Crystal record: LaSnSbSe6 (P312)

This crystal was modelled from LaSnSbO6 (P312; itself a constructed crystal) by replacing O by Se.

The geometry is from r2SCAN (our DFT code, 500 eV cutoff) under symmetry constraints. Values from the hybrid HSE06 (our DFT code), PBEsol (our DFT code) and the machine-learned potential MACE-MPA-0 follow a separate relaxation.

Computing times, on virtual CPUs of a shared AMD EPYC server
Method | k-points | One run
r2SCAN (our DFT code) | 6×6×5 | 2 min on 1 CPU
r2SCAN (VASP) | 6×6×5 | not given
PBEsol (our DFT code) | 6×6×5 | 82 s on 1 CPU
r2SCAN+D3(BJ) (GPAW) | 6×6×5 | not given
TASK (VASP) | 6×6×5 | not given
HSE06 (our DFT code) | 3×3×3 | 93 s on 2 CPUs
MACE-MPA-0 | n/a | under 1 s on 1 CPU
One run is the wall time to compute the 9-atom cell from scratch, at fixed geometry with those k-points, plus any analysis of its bands, orbitals and charges, which differs between methods. Semilocal runs correct the energies, forces and stresses of HSE06 (our DFT code) for a coarse k-mesh, and a single run's time leaves them out.

A machine-learned potential finds that this structure, once disturbed, distorts and gains at least 37 meV per atom. Spin-orbit coupling is left out of the properties listed below, though the crystal holds Sb. The HSE06 k-mesh is coarse, which can put its gap about 0.05 eV off. The density of states is a broadened average over interpolated bands, and can be 20% or more from the value at the Fermi level itself.

Trigonal, P312 (No. 149), with a = 6.791 Å, c = 6.631 Å
Se 6l (0.3690, 0.0017, 0.261)
Sn 1d (1/3, 2/3, 1/2)
Sb 1f (2/3, 1/3, 1/2)
La 1a (0, 0, 0)

At 0 K, r2SCAN finds no imaginary vibration at the zone centre, though local-orbital PBEsol in the program CP2K finds it unstable, with imaginary vibration at the zone centre (down to 28i cm⁻¹).

Property | r2SCAN | HSE06 | PBEsol | MACE-MPA-0
Band gap (eV) | 0.31 | 0.81 | 0.00 | n/a
Formation energy (eV/atom) | −0.696 | −0.646 | −0.540 | −0.566
Volume per atom (Å³) | 29.42 | 29.21 | 28.65 | 29.43
Bulk modulus (GPa) | n/a | n/a | 52 | 47
Density of states at E_F (states/eV per atom) | n/a | n/a | 0.29 | n/a
Shear modulus (GPa) | n/a | n/a | 12 | 9
Debye temperature from elasticity (K) | n/a | n/a | 159 | 142
Highest phonon at Γ (cm⁻¹) | 209 | n/a | 205 | 172

In r2SCAN the gap is indirect; the valence edge is mainly Se p; the conduction edge is mainly Se p and Sb s.